Computed properties of BeCu2SiS4 (Aem2)

BeCu2SiS4 was built from BeCu2SiS4 (I-42m; itself a constructed crystal) by rearranging the Be and Cu atoms into a pattern of space group Aem2.

HSE06: hybrid DFT (our DFT code), gave the structure
r2SCAN: meta-GGA DFT (our DFT code), relaxed for itself
PET-OMAD-S: machine-learned potential, relaxed for itself

Computing times, on virtual CPUs of a shared AMD EPYC server
Method | k-points | One run
HSE06 (our DFT code) | 5×5×4 | 4.1 min on 4 CPUs
r2SCAN (our DFT code) | 5×5×4 | 2 min on 1 CPU
r2SCAN+D3(BJ) (our DFT code) | 5×5×4 | 74 s on 1 CPU
HLE17 (VASP) | 5×5×4 | not given
HISS (our DFT code) | 3×3×2 | 1.9 min on 1 CPU
PET-OMAD-S | n/a | under 1 s on 1 CPU
One run is the wall time to compute the 16-atom cell from scratch, at fixed geometry with those k-points, plus any analysis of its bands, orbitals and charges, which differs between methods.

The formation energy's elemental references include the S8 molecule.

The crystal is orthorhombic (Aem2). Its primitive cell in extended XYZ format, in Å:
16
Lattice="-2.5825 2.5825 -5.0227 2.5825 -2.5825 -5.0227 -5.2 -5.2 0" pbc="T T T"
Cu -5.188 -5.188 -10.04
Cu -2.612 -2.612 -5.017
Cu -2.591 -0.009 -7.533
Cu -0.009 -2.591 -7.533
Si -5.163 -5.163 -5.017
Si -2.637 -2.637 -10.04
S -6.336 -3.895 -3.744
S -1.322 -4.046 -3.744
S -3.96 -3.96 -6.401
S -1.398 -1.398 -1.133
S -3.895 -6.336 -3.744
S -4.046 -1.322 -3.744
S -3.84 -3.84 -1.378
S -1.202 -1.202 -6.155
Be -5.191 -2.609 -2.571
Be -2.609 -5.191 -2.571

At 0 K, PET-OMAD-S finds no imaginary vibration in a supercell of 64 atoms. In HSE06 another ordering, of space group I-4, lies 17 meV/atom lower.

Property | HSE06 | r2SCAN | PET-OMAD-S
Band gap (eV) | 2.65 | 1.80 | n/a
Formation energy (eV/atom) | −0.742 | −0.742 | −0.658
Volume per atom (Å³) | 16.86 | 16.63 | 16.27
Bulk modulus (GPa) | n/a | n/a | 92

In HSE06 the gap is nearly direct in this ordered cell.